Relaxed crystal structures

Zn2TeSe (P-4m2), relaxed in HSE06+D3:
{"group": "P-4m2", "cell": {"a": 4.13, "c": 5.815}, "sites": [["Zn", "2g", 0, 0.5, 0.2687], ["Te", "1a", 0, 0, 0], ["Se", "1c", 0.5, 0.5, 0.5]]}

HgCdTeSe (R3m), relaxed in HSE06+D3:
{"group": "R3m", "cell": {"a": 4.431, "c": 21.6}, "sites": [["Hg", "3a", 0, 0, 0], ["Cd", "3a", 0, 0, 0.4894], ["Te", "3a", 0, 0, 0.6191], ["Se", "3a", 0, 0, 0.1221]]}

Cu3TaTeSe3 (R3m), relaxed in HSE06+D3:
{"group": "R3m", "cell": {"a": 8.032, "c": 9.59}, "sites": [["Ta", "3a", 0, 0, 0], ["Cu", "9b", 0.832, 0.168, 0.1654], ["Te", "3a", 0, 0, 0.2756], ["Se", "9b", 0.8354, 0.1646, 0.9141]]}

Cu3TaTe2Se2 (Cmm2), relaxed in HSEsol:
{"group": "Cmm2", "cell": {"a": 8.071, "b": 8.317, "c": 5.767}, "sites": [["Cu", "2a", 0, 0, 0], ["Cu", "4c", 0.25, 0.25, 0.4897], ["Ta", "2a", 0, 0, 0.495], ["Te", "4d", 0.2666, 0, 0.7559], ["Se", "4e", 0, 0.2368, 0.2522]]}

Zn4Te2SeS (I-42m), relaxed in HSE06+D3:
{"group": "I-42m", "cell": {"a": 5.778, "c": 11.481}, "sites": [["Zn", "8i", 0.2414, 0.2414, 0.3876], ["Se", "2a", 0, 0, 0], ["Te", "4d", 0, 0.5, 0.25], ["S", "2b", 0, 0, 0.5]]}
